Relaxed structures: Ir(001) on WO3(−101) (monoclinic tungsten trioxide structure)

The metal film is strained to fit the substrate, and the learned potential PET-MAD placed it. DFT then relaxed the substrate's upper half and the film's two nearest planes, with the rest of the film rigid.

The substrate's slab alone (48 O and 16 W atoms), relaxed in r2SCAN+rVV10:
64
Lattice="0 7.4324 0 -7.6194 0 0 0 0 34.9439" pbc="T T F"
O -3.549 0.102 5.5
O -3.116 3.643 5.501
W -3.421 0.087 7.182
W -3.199 3.783 7.18
O -3.081 5.615 7.352
O -3.531 1.896 7.521
O -1.636 0.184 7.977
O -1.534 3.516 8.002
O -4.948 3.947 8.006
O -5.064 7.19 8.013
O -5.478 1.789 9.605
O -7.039 3.962 9.605
O -7.199 7.053 9.626
O -1.716 5.498 9.701
W -5.035 3.512 9.832
W -1.616 7.284 9.821
W -1.115 3.585 9.886
W -5.47 7.227 9.907
O -3.351 0.192 10.033
O -1.067 1.796 10.076
O -3.28 3.38 10.058
O -4.997 5.517 10.191
O -5.512 0.277 11.705
O -5.533 3.433 11.713
O -1.157 3.978 11.703
O -1.172 7.16 11.707
O -3.254 0.377 13.228
O -3.35 3.509 13.229
O -5.001 5.64 13.18
O -1.046 1.931 13.272
W -1.131 0.159 13.502
W -5.446 3.93 13.497
W -4.968 0.213 13.574
W -1.663 3.876 13.569
O -7.166 4.099 13.807
O -1.753 5.649 13.765
O -7.056 7.221 13.807
O -5.424 1.924 13.858
O -1.62 0.246 15.372
O -1.612 3.457 15.368
O -4.917 3.981 15.368
O -4.887 7.159 15.361
O -5.429 1.796 16.89
O -1.737 5.507 17.011
O -7.13 7.08 17.025
O -7.063 3.913 17.05
W -4.946 3.501 17.169
W -5.374 7.218 17.242
W -1.675 7.294 17.193
W -1.178 3.562 17.253
O -1.07 1.778 17.365
O -3.216 3.321 17.441
O -3.371 0.252 17.462
O -4.922 5.501 17.462
O -5.455 0.223 19.069
O -5.348 3.477 19.06
O -1.163 3.893 19.1
O -1.256 7.236 19.073
O -6.886 5.61 19.554
O -7.324 1.896 19.709
W -7.205 0.066 19.891
W -6.997 3.8 19.889
O -6.876 3.81 21.57
O -7.282 7.368 21.571

The strained film alone (32 Ir atoms), relaxed in r2SCAN+rVV10:
32
Lattice="0 7.4324 0 -7.6194 0 0 0 0 34.9439" pbc="T T F"
Ir -3.961 1.018 23.543
Ir -0.152 1.018 23.543
Ir -5.866 2.876 23.543
Ir -2.056 2.876 23.543
Ir -3.961 4.734 23.543
Ir -0.152 4.734 23.543
Ir -5.866 6.592 23.543
Ir -2.056 6.592 23.543
Ir -5.866 1.018 25.409
Ir -2.056 1.018 25.409
Ir -3.961 2.876 25.409
Ir -0.151 2.876 25.409
Ir -5.866 4.734 25.409
Ir -2.056 4.734 25.409
Ir -3.961 6.592 25.409
Ir -0.151 6.592 25.409
Ir -3.961 1.018 27.376
Ir -0.151 1.018 27.376
Ir -5.865 2.876 27.376
Ir -2.056 2.876 27.376
Ir -3.961 4.734 27.376
Ir -0.151 4.734 27.376
Ir -5.865 6.592 27.376
Ir -2.056 6.592 27.376
Ir -5.865 1.018 29.293
Ir -2.056 1.018 29.293
Ir -3.961 2.876 29.293
Ir -0.151 2.876 29.293
Ir -5.865 4.734 29.293
Ir -2.056 4.734 29.293
Ir -3.961 6.592 29.293
Ir -0.151 6.592 29.293
